Relaxed structures: I4/mmm In(101) on Fm-3m Co2MnSn(111)

7 cells of In(101) on 4 of Co2MnSn(111), with [12-1] along [10-1]; the film is strained by −4.1% and −4.7% in the plane and +6.7% along its normal. The learned potential PET-MAD placed the film on the substrate, for up to three pairs of terminations. DFT then relaxed up to 6 Å on each side of the interface, with the rest of the substrate held and the rest of the film rigid, and the same atoms of each slab alone.

The interface (Co32In35Mn16Sn16), relaxed in r2SCAN+rVV10:
99
Lattice="8.394 0 0 -4.197 7.2694 0 0 0 40.32" pbc="T T F"
Sn 2.099 1.212 7.244
Sn 6.295 1.212 7.244
Sn 0 4.846 7.244
Sn 4.197 4.846 7.244
Co 0 2.423 8.1
Co 4.197 2.423 8.1
Co -2.099 6.058 8.1
Co 2.098 6.058 8.1
Mn 0 0 8.957
Mn 4.197 0 8.957
Mn -2.099 3.635 8.957
Mn 2.099 3.635 8.957
Co 2.099 1.212 9.814
Co 6.295 1.212 9.814
Co 0 4.846 9.814
Co 4.197 4.846 9.814
Sn 0 2.423 10.67
Sn 4.197 2.423 10.67
Sn -2.099 6.058 10.67
Sn 2.098 6.058 10.67
Co 0 0 11.527
Co 4.197 0 11.527
Co -2.099 3.635 11.527
Co 2.099 3.635 11.527
Mn 2.099 1.212 12.384
Mn 6.295 1.212 12.384
Mn 0 4.846 12.384
Mn 4.197 4.846 12.384
Co 0 2.423 13.24
Co 4.197 2.423 13.24
Co -2.099 6.058 13.24
Co 2.098 6.058 13.24
Sn 0 0 14.097
Sn 4.197 0 14.097
Sn -2.099 3.635 14.097
Sn 2.099 3.635 14.097
Co 2.093 1.216 14.961
Co 6.29 1.215 14.96
Co -0.005 4.849 14.956
Co 4.19 4.849 14.962
Mn -0.007 2.423 15.81
Mn 4.192 2.426 15.803
Mn -2.11 6.064 15.812
Mn 2.095 6.063 15.811
Co 4.188 0.006 16.664
Co 8.385 0.004 16.681
Co 2.089 3.641 16.662
Co 6.288 3.64 16.666
Sn 2.105 1.228 17.522
Sn 6.272 1.224 17.519
Sn 4.187 4.832 17.524
Sn -0.009 4.854 17.52
Co -0.014 2.423 18.394
Co -2.112 6.069 18.395
Co 2.092 6.067 18.395
Co 4.195 2.424 18.635
Mn 8.378 0.009 19.241
Mn -2.063 3.678 19.183
Mn 2.044 3.665 19.174
Mn -0.014 7.23 19.181
Co 2.194 1.29 20.09
Co 6.134 1.314 20.089
Co 4.177 4.698 20.091
Co -0.013 4.871 20.178
In -0.013 2.351 20.966
In -2.2 6.108 20.979
In 2.171 6.127 20.967
In 4.161 0.687 21.881
In 2.661 3.3 21.89
In 5.693 3.32 21.897
In 8.343 0.03 22.789
In 0.049 4.859 22.957
In -2.434 5.558 24.47
In 0.675 2.354 24.607
In 6.066 2.452 24.711
In 3.323 4.015 24.705
In 1.869 6.63 24.691
In 3.342 0.82 24.757
In 1.51 0.414 27.462
In 6.906 1.452 27.462
In 3.909 2.491 27.462
In 0.911 3.529 27.462
In -2.087 4.568 27.462
In 3.309 5.606 27.462
In 0.311 6.645 27.462
In 8.094 0.075 30.298
In 5.097 1.114 30.298
In 2.099 2.152 30.298
In -0.899 3.191 30.298
In 4.497 4.229 30.298
In 1.499 5.268 30.298
In -1.499 6.306 30.298
In 3.293 0.781 33.128
In 0.296 1.819 33.128
In 5.692 2.858 33.128
In 2.694 3.896 33.128
In -0.304 4.935 33.128
In -3.302 5.973 33.128
In 2.094 7.012 33.128

The strained slab of I4/mmm In(101) alone (In35), relaxed in r2SCAN+rVV10:
35
Lattice="8.394 0 0 -4.197 7.2694 0 0 0 25.6" pbc="T T F"
In 5.637 1.002 7.17
In 2.639 2.04 7.171
In -0.359 3.079 7.171
In 5.037 4.117 7.17
In 2.04 5.155 7.171
In -0.959 6.194 7.171
In -3.956 7.232 7.171
In 3.803 0.726 9.963
In 0.805 1.764 9.963
In 6.201 2.803 9.963
In 3.203 3.842 9.963
In 0.205 4.88 9.963
In -2.793 5.918 9.963
In 2.603 6.957 9.963
In 1.865 0.38 12.8
In 7.261 1.418 12.8
In 4.263 2.456 12.8
In 1.266 3.495 12.8
In -1.732 4.533 12.8
In 3.664 5.572 12.8
In 0.666 6.61 12.8
In 0.055 0.041 15.635
In 5.451 1.08 15.635
In 2.454 2.118 15.635
In -0.544 3.157 15.635
In 4.852 4.195 15.635
In 1.854 5.234 15.635
In -1.144 6.272 15.635
In 3.648 0.747 18.466
In 0.65 1.785 18.466
In 6.047 2.824 18.466
In 3.049 3.862 18.466
In 0.051 4.901 18.466
In -2.947 5.939 18.466
In 2.449 6.978 18.466
